Relaxed point defects in OsBiSe (P21/c)

Each is one defect in a periodic cell, named by the atoms that it adds and removes. Nearby atoms may have rearranged, and its site needn't be the most stable one. Unless it was free, the lattice is the bulk crystal's, which may come from another functional.

One Bi vacancy (Bi15Os16Se16, charge +1), loosely relaxed in r2SCAN:
47
Lattice="-3.968 6.4508 -6.0609 -3.968 -6.4508 -6.0609 -9.1785 6.4508 6.038" pbc="T T T"
Bi -7.217 -0.909 -8.355
Se -10.665 4.082 -8.014
Os -8.41 3.118 -7.925
Os -4.777 -0.088 -7.234
Se -9.107 0.859 -7.151
Bi -5.977 -4.132 -6.791
Bi -12.555 2.325 -6.808
Bi -5.994 2.334 -6.831
Bi -8.523 4.133 -5.327
Se -5.449 -0.851 -4.984
Se -11.994 5.579 -4.976
Se -5.412 5.58 -4.992
Os -9.741 0.083 -4.874
Os -3.258 0.198 -4.901
Os -9.733 6.543 -4.862
Os -16.323 6.555 -4.885
Se -3.78 -4.016 -4.164
Os -6.083 -3.146 -4.226
Os -12.684 3.299 -4.232
Os -6.114 3.298 -4.237
Se -10.422 2.355 -4.11
Se -3.838 2.362 -4.083
Bi -7.318 0.897 -3.765
Bi -7.29 7.345 -3.781
Bi -13.878 7.361 -3.791
Bi -3.246 -0.921 -2.372
Bi -9.824 -0.908 -2.294
Bi -9.812 5.524 -2.276
Se -6.689 4.102 -1.959
Se -13.27 10.533 -1.988
Os -10.974 3.098 -1.888
Se -13.227 4.062 -1.914
Os -11.021 9.595 -1.858
Os -4.451 3.129 -1.832
Os -7.405 -0.09 -1.194
Os -0.833 -0.098 -1.207
Os -7.388 6.356 -1.215
Se -11.725 0.844 -1.113
Se -5.136 0.83 -1.095
Se -11.709 7.321 -1.113
Bi -8.614 2.321 -0.746
Bi -4.543 4.136 0.732
Bi -11.122 10.574 0.73
Se -8.026 5.548 1.044
Os -8.639 3.292 1.797
Se -6.44 2.347 1.939
Bi -9.936 7.322 2.245

One Bi vacancy (Bi15Os16Se16, charge -1, atomic moments summing to 1.7 μB), loosely relaxed in r2SCAN:
47
Lattice="-3.968 6.4508 -6.0609 -3.968 -6.4508 -6.0609 -9.1785 6.4508 6.038" pbc="T T T"
Bi -7.219 -0.902 -8.358
Se -10.674 4.079 -8.013
Os -8.418 3.129 -7.929
Os -4.79 -0.076 -7.238
Se -9.108 0.863 -7.16
Bi -5.975 -4.131 -6.793
Bi -12.553 2.314 -6.81
Bi -5.998 2.342 -6.825
Bi -8.527 4.111 -5.347
Se -5.445 -0.858 -4.978
Se -11.988 5.586 -4.969
Se -5.409 5.584 -4.987
Os -9.734 0.071 -4.881
Os -3.256 0.2 -4.896
Os -16.315 6.542 -4.886
Os -9.715 6.52 -4.855
Os -12.688 3.297 -4.25
Se -3.747 -3.957 -4.194
Os -6.094 -3.145 -4.228
Os -6.107 3.297 -4.237
Se -10.419 2.343 -4.141
Se -3.832 2.364 -4.079
Bi -7.323 0.901 -3.764
Bi -7.286 7.347 -3.775
Bi -13.892 7.385 -3.793
Bi -3.243 -0.921 -2.374
Bi -9.833 -0.898 -2.298
Bi -9.818 5.511 -2.262
Se -13.274 10.532 -2.005
Os -10.986 3.086 -1.924
Se -13.217 4.07 -1.904
Se -6.708 4.072 -1.949
Os -4.446 3.13 -1.828
Os -10.991 9.591 -1.832
Os -7.41 -0.088 -1.197
Os -0.84 -0.095 -1.212
Os -7.389 6.349 -1.215
Se -5.139 0.834 -1.086
Se -11.727 0.859 -1.103
Se -11.718 7.33 -1.104
Bi -8.646 2.326 -0.723
Bi -4.549 4.116 0.745
Bi -11.122 10.58 0.729
Se -8.035 5.543 1.045
Os -8.614 3.289 1.821
Se -6.423 2.334 1.942
Bi -9.931 7.325 2.244

One Bi vacancy (Bi15Os16Se16, charge -3, atomic moments summing to 1.7 μB), relaxed in r2SCAN:
47
Lattice="-3.968 6.4508 -6.0609 -3.968 -6.4508 -6.0609 -9.1785 6.4508 6.038" pbc="T T T"
Bi -7.214 -0.902 -8.363
Se -10.676 4.094 -8.007
Os -8.426 3.127 -7.917
Os -4.806 -0.07 -7.261
Se -9.105 0.859 -7.159
Bi -5.974 -4.115 -6.803
Bi -12.565 2.32 -6.806
Bi -6 2.34 -6.812
Bi -8.532 4.106 -5.347
Se -5.409 -0.869 -4.98
Se -11.985 5.586 -4.969
Se -5.405 5.591 -4.989
Os -9.727 0.063 -4.88
Os -3.224 0.167 -4.888
Os -16.313 6.544 -4.883
Os -9.709 6.513 -4.866
Os -12.684 3.3 -4.253
Se -3.767 -3.973 -4.179
Os -6.106 -3.147 -4.219
Os -6.116 3.324 -4.226
Se -10.417 2.336 -4.149
Se -3.858 2.361 -4.096
Bi -7.311 0.899 -3.775
Bi -7.291 7.344 -3.778
Bi -13.899 7.4 -3.799
Bi -3.215 -0.951 -2.403
Bi -9.841 -0.903 -2.294
Bi -9.825 5.506 -2.254
Se -13.3 10.535 -2.02
Os -10.96 3.079 -1.948
Se -13.182 4.077 -1.87
Se -6.714 4.08 -1.94
Os -4.449 3.148 -1.826
Os -11.004 9.581 -1.822
Os -7.417 -0.07 -1.199
Os -0.835 -0.083 -1.215
Os -7.393 6.359 -1.213
Se -5.131 0.841 -1.097
Se -11.718 0.882 -1.1
Se -11.724 7.315 -1.092
Bi -8.661 2.346 -0.717
Bi -11.142 10.575 0.741
Bi -4.553 4.104 0.751
Se -8.033 5.531 1.049
Os -8.601 3.282 1.821
Se -6.426 2.327 1.941
Bi -9.932 7.32 2.234

One Bi vacancy (Bi15Os16Se16, charge -2, atomic moments summing to 0.9 μB), loosely relaxed in r2SCAN:
47
Lattice="-3.968 6.4508 -6.0609 -3.968 -6.4508 -6.0609 -9.1785 6.4508 6.038" pbc="T T T"
Bi -7.215 -0.903 -8.361
Se -10.675 4.093 -7.996
Os -8.421 3.136 -7.916
Os -4.799 -0.067 -7.248
Se -9.103 0.86 -7.161
Bi -5.971 -4.111 -6.787
Bi -12.557 2.318 -6.808
Bi -5.997 2.346 -6.828
Bi -8.531 4.113 -5.335
Se -5.438 -0.871 -4.983
Se -11.984 5.58 -4.971
Se -5.41 5.58 -4.991
Os -9.731 0.066 -4.884
Os -3.243 0.179 -4.898
Os -16.32 6.538 -4.886
Os -9.716 6.52 -4.857
Se -3.76 -3.967 -4.176
Os -6.107 -3.147 -4.21
Os -12.684 3.294 -4.249
Os -6.105 3.294 -4.241
Se -10.408 2.337 -4.137
Se -3.833 2.35 -4.094
Bi -7.32 0.893 -3.77
Bi -7.291 7.339 -3.778
Bi -13.897 7.39 -3.804
Bi -3.241 -0.923 -2.373
Bi -9.838 -0.901 -2.299
Bi -9.812 5.496 -2.257
Se -6.704 4.073 -1.955
Se -13.293 10.546 -2.018
Os -10.971 3.086 -1.94
Se -13.192 4.075 -1.871
Os -4.437 3.131 -1.839
Os -11 9.591 -1.825
Os -7.42 -0.071 -1.198
Os -0.84 -0.081 -1.214
Os -7.389 6.354 -1.214
Se -5.142 0.837 -1.088
Se -11.717 0.876 -1.1
Se -11.723 7.325 -1.11
Bi -8.659 2.347 -0.721
Bi -4.552 4.108 0.742
Bi -11.119 10.58 0.735
Se -8.036 5.53 1.041
Os -8.613 3.286 1.822
Se -6.433 2.334 1.934
Bi -9.924 7.324 2.241

One Bi vacancy (Bi15Os16Se16, charge -4, atomic moments summing to 0.8 μB), loosely relaxed in r2SCAN:
47
Lattice="-3.968 6.4508 -6.0609 -3.968 -6.4508 -6.0609 -9.1785 6.4508 6.038" pbc="T T T"
Bi -7.21 -0.905 -8.359
Se -10.677 4.101 -8.009
Os -8.424 3.129 -7.922
Os -4.811 -0.062 -7.259
Se -9.098 0.854 -7.162
Bi -5.971 -4.105 -6.812
Bi -12.563 2.315 -6.807
Bi -6.001 2.348 -6.815
Bi -8.539 4.101 -5.35
Se -5.413 -0.865 -4.981
Se -11.983 5.588 -4.968
Se -5.404 5.589 -4.985
Os -9.729 0.057 -4.882
Os -3.227 0.168 -4.885
Os -16.314 6.543 -4.875
Os -9.702 6.513 -4.867
Os -12.695 3.305 -4.266
Se -3.761 -3.971 -4.183
Os -6.1 -3.144 -4.222
Se -10.424 2.332 -4.17
Os -6.119 3.319 -4.227
Se -3.861 2.359 -4.093
Bi -7.324 0.899 -3.773
Bi -7.289 7.343 -3.779
Bi -13.895 7.425 -3.796
Bi -3.207 -0.953 -2.409
Bi -9.851 -0.904 -2.295
Bi -9.827 5.491 -2.252
Os -10.964 3.068 -1.986
Se -13.3 10.542 -2.028
Se -13.17 4.085 -1.87
Se -6.722 4.074 -1.943
Os -4.45 3.143 -1.825
Os -10.993 9.575 -1.794
Os -7.428 -0.062 -1.199
Os -0.841 -0.077 -1.211
Os -7.384 6.357 -1.224
Se -5.135 0.836 -1.099
Se -11.716 0.891 -1.093
Se -11.722 7.312 -1.083
Bi -8.696 2.365 -0.686
Bi -11.148 10.578 0.746
Bi -4.55 4.099 0.752
Se -8.047 5.507 1.034
Os -8.558 3.279 1.851
Se -6.406 2.324 1.954
Bi -9.921 7.318 2.231

One Os vacancy (Bi16Os15Se16, charge -2), loosely relaxed in r2SCAN:
47
Lattice="-3.968 6.4508 -6.0609 -3.968 -6.4508 -6.0609 -9.1785 6.4508 6.038" pbc="T T T"
Bi -7.311 -0.901 -8.466
Se -10.685 4.105 -8.005
Os -8.427 3.183 -7.882
Os -4.829 -0.09 -7.299
Se -9.101 0.866 -7.135
Bi -5.978 -4.127 -6.804
Bi -12.574 2.321 -6.812
Bi -5.989 2.33 -6.819
Bi -8.494 4.123 -5.307
Bi -15.069 4.177 -5.291
Se -5.422 -0.862 -5.023
Se -11.94 5.594 -4.973
Se -5.332 5.585 -4.976
Os -9.715 0.095 -4.878
Os -9.679 6.529 -4.879
Os -6.083 -3.127 -4.228
Os -12.652 3.293 -4.246
Os -6.074 3.309 -4.232
Se -3.807 2.345 -4.129
Se -10.396 2.356 -4.132
Se -3.827 -4.076 -4.035
Bi -13.913 7.326 -3.911
Bi -7.289 0.896 -3.779
Bi -7.242 7.331 -3.779
Bi -9.862 -0.857 -2.272
Bi -3.254 -0.883 -2.298
Bi -9.819 5.556 -2.303
Se -13.285 4.085 -1.99
Se -6.698 4.086 -1.951
Se -13.264 10.534 -1.951
Os -11.018 3.144 -1.861
Os -4.444 3.139 -1.856
Os -11.004 9.593 -1.837
Os -7.388 -0.089 -1.202
Os -0.841 -0.082 -1.229
Os -7.387 6.358 -1.206
Se -5.136 0.862 -1.089
Se -11.75 7.311 -1.145
Se -11.724 0.872 -1.038
Bi -8.605 2.326 -0.743
Bi -11.143 4.097 0.746
Bi -4.555 4.119 0.73
Se -7.997 5.585 1.075
Os -12.342 6.534 1.145
Os -8.693 3.281 1.847
Se -6.428 2.341 1.953
Bi -9.893 7.346 2.259

One Se vacancy (Bi16Os16Se15, charge +2), loosely relaxed in r2SCAN:
47
Lattice="-3.968 6.4508 -6.0609 -3.968 -6.4508 -6.0609 -9.1785 6.4508 6.038" pbc="T T T"
Bi -7.297 -0.814 -8.297
Os -8.387 3.235 -7.991
Se -10.643 4.12 -8.03
Os -4.798 -0.088 -7.253
Bi -5.991 -4.125 -6.825
Bi -12.517 2.335 -6.831
Bi -6.078 2.302 -6.836
Bi -8.507 4.128 -5.376
Os -9.817 0.069 -5.076
Se -5.406 -0.865 -4.992
Se -11.948 5.588 -4.985
Se -5.382 5.561 -4.997
Os -16.297 6.546 -4.886
Os -9.691 6.551 -4.874
Os -12.658 3.296 -4.254
Os -6.102 -3.136 -4.236
Os -6.107 3.313 -4.234
Se -3.849 -4.08 -4.148
Se -10.38 2.371 -4.13
Se -3.847 2.378 -4.131
Bi -7.334 0.884 -3.842
Bi -13.874 7.337 -3.776
Bi -7.195 7.327 -3.691
Bi -9.833 -0.898 -2.324
Bi -3.243 -0.879 -2.298
Bi -9.805 5.558 -2.291
Se -13.275 4.1 -1.978
Se -6.751 4.066 -1.994
Os -11.013 3.133 -1.868
Os -11.016 9.574 -1.865
Se -13.281 10.514 -1.95
Os -4.466 3.152 -1.849
Os -7.404 -0.096 -1.216
Os -0.818 -0.098 -1.193
Se -11.717 0.854 -1.108
Se -5.142 0.863 -1.093
Se -11.713 7.323 -1.081
Os -7.202 6.363 -1.028
Bi -8.615 2.301 -0.746
Bi -11.139 4.122 0.717
Bi -4.558 4.087 0.739
Bi -11.118 10.585 0.725
Se -8.059 5.531 1.115
Os -12.341 6.542 1.158
Os -8.693 3.3 1.823
Se -6.44 2.339 1.934
Bi -9.921 7.365 2.267

One Se vacancy (Bi16Os16Se15, charge -2), loosely relaxed in r2SCAN:
47
Lattice="-3.968 6.4508 -6.0609 -3.968 -6.4508 -6.0609 -9.1785 6.4508 6.038" pbc="T T T"
Bi -7.501 -0.565 -8.147
Os -8.361 3.212 -7.992
Se -10.647 4.077 -8.034
Os -4.783 -0.092 -7.259
Bi -5.999 -4.11 -6.836
Bi -6.046 2.304 -6.83
Bi -8.506 4.111 -5.365
Se -5.379 -0.869 -4.998
Se -11.958 5.58 -5.005
Se -5.377 5.582 -4.992
Os -9.702 6.536 -4.904
Os -16.284 6.552 -4.9
Os -9.657 0.045 -4.727
Os -6.085 -3.154 -4.252
Os -12.654 3.301 -4.265
Se -3.828 -4.083 -4.164
Os -6.082 3.309 -4.246
Se -10.392 2.33 -4.146
Se -3.825 2.377 -4.117
Bi -7.276 0.897 -3.841
Bi -13.883 7.328 -3.775
Bi -7.221 7.328 -3.708
Bi -9.815 -0.929 -2.265
Bi -3.243 -0.875 -2.301
Bi -9.853 5.536 -2.349
Se -13.302 4.108 -1.993
Se -6.726 4.075 -1.979
Se -13.276 10.524 -1.963
Os -11.033 3.14 -1.869
Os -4.467 3.149 -1.847
Os -11.018 9.585 -1.836
Os -7.544 6.266 -1.253
Os -7.401 -0.098 -1.226
Os -0.813 -0.095 -1.208
Se -11.706 0.864 -1.105
Se -5.14 0.878 -1.102
Se -11.716 7.322 -1.105
Bi -8.596 2.316 -0.766
Bi -8.583 8.711 -0.753
Bi -11.106 4.124 0.7
Bi -4.532 4.135 0.723
Bi -11.123 10.588 0.755
Se -7.959 5.579 1.06
Os -12.304 6.537 1.162
Os -8.704 3.284 1.814
Se -6.434 2.347 1.935
Bi -9.858 7.322 2.244

One Se vacancy (Bi16Os16Se15, charge -1, atomic moments summing to 0.9 μB), loosely relaxed in r2SCAN:
47
Lattice="-3.968 6.4508 -6.0609 -3.968 -6.4508 -6.0609 -9.1785 6.4508 6.038" pbc="T T T"
Bi -7.485 -0.607 -8.171
Os -8.37 3.215 -7.99
Se -10.648 4.091 -8.031
Os -4.785 -0.091 -7.261
Bi -5.995 -4.114 -6.834
Bi -12.529 2.286 -6.813
Bi -6.054 2.3 -6.831
Bi -8.511 4.108 -5.365
Se -5.39 -0.865 -4.999
Se -11.958 5.58 -4.996
Se -5.379 5.57 -4.996
Os -16.288 6.548 -4.898
Os -9.7 6.536 -4.888
Os -9.694 0.058 -4.812
Os -12.656 3.307 -4.258
Se -3.834 -4.086 -4.158
Os -6.085 -3.144 -4.25
Se -10.403 2.337 -4.155
Os -6.087 3.305 -4.245
Se -3.83 2.37 -4.119
Bi -7.294 0.892 -3.829
Bi -13.883 7.33 -3.777
Bi -7.223 7.334 -3.731
Bi -9.823 -0.919 -2.289
Bi -3.247 -0.878 -2.301
Bi -9.827 5.54 -2.321
Se -13.291 4.106 -1.985
Se -6.713 4.067 -1.968
Se -13.278 10.519 -1.957
Os -11.02 3.137 -1.865
Os -4.465 3.13 -1.851
Os -11.015 9.586 -1.841
Os -7.408 -0.094 -1.222
Os -0.815 -0.097 -1.205
Os -7.434 6.301 -1.229
Se -11.709 0.863 -1.106
Se -5.141 0.869 -1.094
Se -11.712 7.325 -1.101
Bi -8.599 2.315 -0.754
Bi -11.117 4.116 0.709
Bi -4.537 4.127 0.712
Bi -11.123 10.585 0.752
Se -7.991 5.565 1.066
Os -12.311 6.535 1.157
Os -8.701 3.289 1.82
Se -6.432 2.351 1.937
Bi -9.878 7.338 2.252

One interstitial Bi atom (Bi17Os16Se16, charge +1), loosely relaxed in r2SCAN:
49
Lattice="-3.968 6.4508 -6.0609 -3.968 -6.4508 -6.0609 -9.1785 6.4508 6.038" pbc="T T T"
Os -7.172 0.149 -10.922
Bi -7.269 -0.835 -8.338
Os -8.307 3.247 -7.971
Os -4.853 0 -7.223
Se -9.112 0.97 -7.134
Bi -6.015 2.405 -6.73
Se -11.426 4.054 -6.21
Bi -8.515 -2.255 -5.35
Bi -15.121 4.195 -5.297
Bi -8.492 4.215 -5.34
Se -5.411 -0.783 -5.024
Se -5.432 5.644 -4.956
Os -9.713 0.143 -4.85
Os -9.607 6.691 -4.84
Bi -12.158 6.028 -4.548
Os -6.045 -3.082 -4.366
Se -3.838 -4.011 -4.197
Os -6.106 3.37 -4.191
Se -3.855 2.422 -4.108
Os -12.724 3.324 -4.125
Se -10.418 2.354 -4.016
Bi -7.311 0.984 -3.762
Bi -7.241 7.449 -3.728
Bi -14.203 7.713 -3.619
Se -6.421 -2.055 -2.319
Bi -9.839 -0.86 -2.27
Bi -3.219 -0.812 -2.304
Bi -9.776 5.54 -2.316
Se -13.311 4.14 -1.898
Se -6.71 4.147 -1.931
Se -13.309 10.629 -1.909
Os -11.023 3.18 -1.794
Os -4.464 3.196 -1.844
Os -11.103 9.649 -1.835
Os -7.41 -0.06 -1.18
Os -0.828 -0.038 -1.174
Os -7.377 6.395 -1.174
Se -11.721 0.909 -1.068
Se -5.131 0.944 -1.062
Se -11.789 7.347 -1.125
Bi -2.059 2.354 -0.8
Bi -8.604 2.387 -0.692
Bi -8.958 8.503 -0.717
Bi -11.133 4.233 0.718
Se -7.986 5.631 1.11
Os -12.348 6.609 1.179
Os -8.713 3.432 1.855
Se -6.425 2.485 1.97
Bi -9.932 7.38 2.312

One interstitial Bi atom (Bi17Os16Se16, charge +3), relaxed in r2SCAN:
49
Lattice="-3.968 6.4508 -6.0609 -3.968 -6.4508 -6.0609 -9.1785 6.4508 6.038" pbc="T T T"
Bi -7.22 -0.938 -8.394
Os -8.414 3.118 -7.889
Bi -11.125 3.41 -7.667
Se -9.087 0.785 -7.135
Bi -5.992 -4.147 -6.794
Bi -5.976 2.299 -6.814
Bi -8.529 4.108 -5.324
Se -5.441 -0.849 -5.217
Se -12.002 5.544 -4.982
Se -5.396 5.544 -4.954
Os -9.759 0.052 -4.875
Os -16.313 6.525 -4.887
Os -9.745 6.521 -4.864
Os -6.139 -3.151 -4.212
Os -12.723 3.251 -4.198
Os -6.096 3.29 -4.232
Se -3.854 -4.118 -4.122
Se -10.457 2.334 -4.147
Se -3.847 2.312 -4.117
Bi -13.893 7.335 -3.854
Bi -7.41 0.988 -3.832
Bi -7.304 7.265 -3.778
Se -5.715 -1.216 -2.655
Bi -9.843 -0.953 -2.294
Bi -3.008 -0.951 -2.323
Bi -9.844 5.452 -2.344
Se -13.283 4.06 -1.972
Se -6.696 4.055 -1.954
Os -11.037 3.092 -1.859
Os -11.082 9.53 -1.85
Se -13.272 10.509 -1.949
Os -4.444 3.132 -1.829
Os -13.978 6.336 -1.321
Os -7.379 -0.118 -1.206
Os -7.414 6.274 -1.19
Se -11.777 7.232 -1.179
Os -0.779 -0.108 -1.131
Se -11.685 0.84 -1.082
Se -5.113 0.96 -0.967
Bi -8.607 2.305 -0.752
Bi -9.099 8.283 -0.466
Bi -11.138 4.077 0.699
Bi -11.167 10.558 0.737
Bi -4.582 4.102 0.756
Se -8.014 5.506 1.116
Os -12.325 6.477 1.142
Os -8.713 3.273 1.819
Se -6.457 2.331 1.957
Bi -9.906 7.296 2.373

One interstitial Bi atom (Bi17Os16Se16, charge +5), loosely relaxed in r2SCAN:
49
Lattice="-3.968 6.4508 -6.0609 -3.968 -6.4508 -6.0609 -9.1785 6.4508 6.038" pbc="T T T"
Bi -7.235 -0.907 -8.359
Se -10.602 4.174 -8.065
Os -8.416 3.127 -7.926
Os -4.815 -0.087 -7.254
Se -9.118 0.861 -7.165
Bi -12.482 2.518 -6.861
Bi -6.028 -4.11 -6.779
Bi -6.012 2.322 -6.811
Bi -8.462 4.114 -5.413
Se -5.405 -0.86 -4.984
Se -11.984 5.636 -5.042
Os -9.708 6.571 -4.986
Os -9.685 0.089 -4.9
Se -5.428 5.583 -4.949
Os -16.32 6.54 -4.885
Os -6.106 -3.133 -4.23
Se -10.396 2.345 -4.177
Os -6.091 3.316 -4.24
Os -12.636 3.381 -4.237
Se -3.841 2.364 -4.119
Se -3.989 -4.24 -4.05
Bi -7.271 0.92 -3.794
Bi -13.891 7.324 -3.828
Bi -7.337 7.374 -3.782
Bi -9.769 5.238 -2.751
Bi -9.772 -0.886 -2.269
Bi -3.22 -0.91 -2.309
Se -6.692 4.104 -1.963
Os -11.043 3.059 -1.866
Os -4.448 3.148 -1.867
Se -13.285 4.097 -1.95
Os -11.044 9.63 -1.878
Se -13.304 10.55 -1.943
Se -11.954 7.519 -1.273
Os -7.37 -0.072 -1.238
Se -5.119 0.882 -1.168
Os -7.434 6.38 -1.208
Os -0.838 -0.095 -1.137
Se -11.705 0.818 -1.095
Bi -8.566 2.341 -0.753
Bi -9.93 6.26 -0.107
Bi -4.539 4.13 0.715
Bi -11.134 10.575 0.725
Bi -11.263 3.817 0.801
Os -12.315 6.552 1.163
Se -7.806 5.498 1.37
Os -8.681 3.303 1.846
Se -6.428 2.373 1.896
Bi -9.866 7.56 2.553

One interstitial Bi atom (Bi17Os16Se16, charge -1), loosely relaxed in r2SCAN:
49
Lattice="-3.968 6.4508 -6.0609 -3.968 -6.4508 -6.0609 -9.1785 6.4508 6.038" pbc="T T T"
Se -8.06 2.245 -9.995
Bi -7.172 -0.849 -8.404
Se -10.724 4.118 -7.988
Os -8.524 3.164 -7.835
Os -4.788 -0.075 -7.205
Se -9.09 0.871 -7.192
Bi -12.547 2.308 -6.859
Bi -5.991 -4.087 -6.819
Bi -6.034 2.336 -6.801
Bi -15.055 4.173 -5.389
Bi -8.518 4.182 -5.324
Se -11.946 5.571 -5.055
Se -5.456 -0.843 -4.971
Os -9.677 0.088 -4.98
Se -5.392 5.612 -5.003
Os -16.249 6.56 -5.048
Os -3.331 0.338 -4.875
Os -9.737 6.558 -4.877
Se -10.356 2.352 -4.342
Os -12.665 3.345 -4.337
Os -6.2 -3.128 -4.202
Os -6.13 3.38 -4.25
Se -3.883 2.501 -4.142
Bi -7.289 0.93 -3.813
Bi -7.334 7.352 -3.793
Bi -13.712 7.256 -3.728
Bi -9.726 -0.977 -2.433
Bi -9.838 5.529 -2.282
Os -10.946 3.055 -2.183
Bi -3.478 -0.743 -2.114
Se -13.186 4.108 -1.962
Se -6.67 4.178 -2.007
Os -4.439 3.238 -1.861
Os -10.948 9.568 -1.879
Se -13.171 10.476 -1.86
Se -11.758 0.619 -1.521
Os -0.867 -0.106 -1.202
Os -7.411 -0.042 -1.212
Os -7.366 6.357 -1.243
Se -11.696 7.337 -1.056
Se -5.241 1.044 -1.023
Bi -8.493 2.396 -0.876
Bi -11.254 2.638 0.343
Bi -4.545 4.153 0.688
Se -7.954 5.616 1.031
Os -8.624 3.297 1.836
Se -6.407 2.348 1.906
Bi -10.918 4.784 1.926
Bi -9.955 7.515 2.244

One interstitial Bi atom (Bi17Os16Se16, charge +4, atomic moments summing to 0.9 μB), loosely relaxed in r2SCAN:
49
Lattice="-3.968 6.4508 -6.0609 -3.968 -6.4508 -6.0609 -9.1785 6.4508 6.038" pbc="T T T"
Bi -7.224 -0.912 -8.359
Se -10.625 4.159 -8.052
Os -8.425 3.127 -7.922
Os -4.819 -0.078 -7.256
Se -9.099 0.859 -7.16
Bi -12.501 2.474 -6.859
Bi -6.02 -4.1 -6.783
Bi -6.01 2.335 -6.816
Bi -8.467 4.12 -5.42
Se -5.426 -0.854 -4.987
Se -11.978 5.632 -5.031
Se -5.428 5.585 -4.962
Os -9.712 6.583 -4.988
Os -9.664 0.1 -4.891
Os -3.197 0.129 -4.855
Os -16.321 6.528 -4.892
Os -6.119 -3.136 -4.224
Se -10.395 2.355 -4.17
Os -6.094 3.326 -4.243
Os -12.641 3.368 -4.238
Se -3.844 2.383 -4.124
Se -4.002 -4.261 -4.041
Bi -7.267 0.928 -3.785
Bi -13.887 7.326 -3.825
Bi -7.328 7.376 -3.788
Bi -9.693 5.236 -2.756
Bi -9.768 -0.88 -2.273
Bi -3.236 -0.906 -2.314
Se -6.681 4.101 -1.959
Se -13.301 10.56 -1.952
Os -11.036 3.08 -1.859
Os -4.444 3.152 -1.864
Se -13.275 4.106 -1.95
Os -11.038 9.64 -1.88
Os -7.373 -0.065 -1.232
Os -0.841 -0.088 -1.152
Se -5.115 0.886 -1.161
Os -7.396 6.37 -1.221
Se -11.938 7.522 -1.236
Se -11.709 0.827 -1.099
Bi -8.573 2.342 -0.745
Bi -9.96 6.151 -0.102
Bi -4.539 4.13 0.715
Bi -11.123 10.582 0.717
Bi -11.307 3.809 0.832
Se -7.778 5.497 1.323
Os -8.678 3.31 1.842
Se -6.427 2.373 1.903
Bi -9.881 7.553 2.518

One interstitial Os atom (Bi16Os17Se16, charge +2), loosely relaxed in r2SCAN:
49
Lattice="-3.968 6.4508 -6.0609 -3.968 -6.4508 -6.0609 -9.1785 6.4508 6.038" pbc="T T T"
Bi -7.215 -0.914 -8.341
Se -10.657 4.099 -8.025
Os -8.413 3.123 -7.919
Os -4.769 -0.073 -7.229
Se -9.109 0.848 -7.152
Bi -6.011 -4.118 -6.755
Bi -6 2.331 -6.816
Bi -12.613 2.382 -6.8
Bi -8.513 4.1 -5.364
Se -5.413 -0.859 -4.972
Se -11.971 5.596 -5.007
Se -5.425 5.587 -4.954
Os -9.745 0.062 -4.89
Os -16.316 6.535 -4.869
Os -9.704 6.533 -4.903
Os -6.101 -3.134 -4.207
Se -10.44 2.337 -4.157
Os -6.112 3.299 -4.231
Os -12.671 3.372 -4.21
Se -3.863 -4.119 -4.095
Se -3.872 2.363 -4.099
Bi -7.306 0.904 -3.782
Bi -13.876 7.322 -3.791
Bi -7.313 7.362 -3.76
Bi -9.786 5.39 -2.455
Bi -9.819 -0.889 -2.299
Bi -3.241 -0.92 -2.308
Se -6.681 4.072 -1.971
Se -13.295 10.554 -1.963
Os -11.029 3.074 -1.87
Se -13.261 4.103 -1.923
Os -11.041 9.64 -1.87
Os -4.438 3.138 -1.834
Os -7.381 -0.099 -1.219
Os -0.848 -0.099 -1.156
Os -7.386 6.297 -1.209
Se -11.726 0.839 -1.084
Se -5.129 0.851 -1.109
Se -11.784 7.452 -1.105
Bi -8.592 2.291 -0.758
Os -9.856 6.429 0.033
Bi -11.088 4.037 0.723
Bi -11.139 10.591 0.725
Bi -4.546 4.108 0.75
Se -7.921 5.407 1.044
Os -12.343 6.594 1.165
Os -8.68 3.243 1.84
Se -6.428 2.333 1.935
Bi -9.949 7.518 2.452

One interstitial Os atom (Bi16Os17Se16, charge +3, atomic moments summing to 2.8 μB), relaxed in r2SCAN:
49
Lattice="-3.968 6.4508 -6.0609 -3.968 -6.4508 -6.0609 -9.1785 6.4508 6.038" pbc="T T T"
Bi -7.209 -0.895 -8.375
Se -10.656 4.079 -8.006
Os -8.42 3.112 -7.913
Os -4.777 -0.104 -7.253
Se -9.121 0.874 -7.185
Bi -5.985 -4.136 -6.788
Bi -12.574 2.349 -6.831
Bi -6 2.289 -6.841
Bi -8.532 4.095 -5.353
Bi -8.211 -2.176 -5.335
Se -5.351 -0.852 -4.96
Se -11.982 5.532 -4.998
Se -5.409 5.582 -5.007
Os -9.737 0.067 -4.902
Os -16.307 6.524 -4.906
Os -9.743 6.485 -4.878
Os -6.095 3.299 -4.303
Os -6.036 -3.154 -4.198
Os -12.68 3.293 -4.233
Se -3.809 -4.118 -4.121
Se -10.412 2.345 -4.119
Se -3.852 2.374 -4.1
Bi -7.283 0.895 -3.773
Bi -13.883 7.3 -3.793
Bi -7.311 7.362 -3.809
Bi -9.834 -0.93 -2.315
Bi -3.265 -0.914 -2.289
Bi -9.847 5.52 -2.301
Se -6.712 4.207 -2.182
Se -13.283 4.084 -1.957
Os -11.045 3.112 -1.858
Os -11.032 9.578 -1.863
Se -13.303 10.531 -1.935
Os -4.472 3.167 -1.807
Os -7.408 -0.129 -1.212
Os -0.846 -0.093 -1.196
Os -7.412 6.351 -1.188
Se -11.741 0.833 -1.126
Se -5.157 0.851 -1.088
Se -11.706 7.305 -1.094
Bi -8.698 2.202 -0.755
Os -6.755 3.962 0.191
Bi -11.146 4.129 0.716
Bi -11.14 10.569 0.72
Se -8.113 5.74 1.118
Os -12.322 6.551 1.177
Se -6.575 2.207 1.94
Os -8.771 3.302 1.882
Bi -10.017 7.441 2.341
